Relaxed surfaces of PbHf2Ru (P4/nmm)

Miller indices refer to the conventional cell with roughly a = 3.3 Å, c = 14.7 Å. A slab's termination, or an adsorbate's site, needn't be the most stable one. Unless it was free, the lattice is the bulk crystal's, which may come from another functional.

A (001) slab (4 Hf, 2 Pb and 2 Ru atoms), relaxed in r2SCAN:
8
Lattice="3.2555 0 0 0 3.2555 0 0 0 28.1431" pbc="T T F"
Pb 2.442 2.442 7.421
Hf 0.814 0.814 9.849
Ru 2.442 2.442 11.346
Hf 0.814 0.814 13.057
Hf 2.442 2.442 15.086
Ru 0.814 0.814 16.797
Hf 2.442 2.442 18.295
Pb 0.814 0.814 20.722
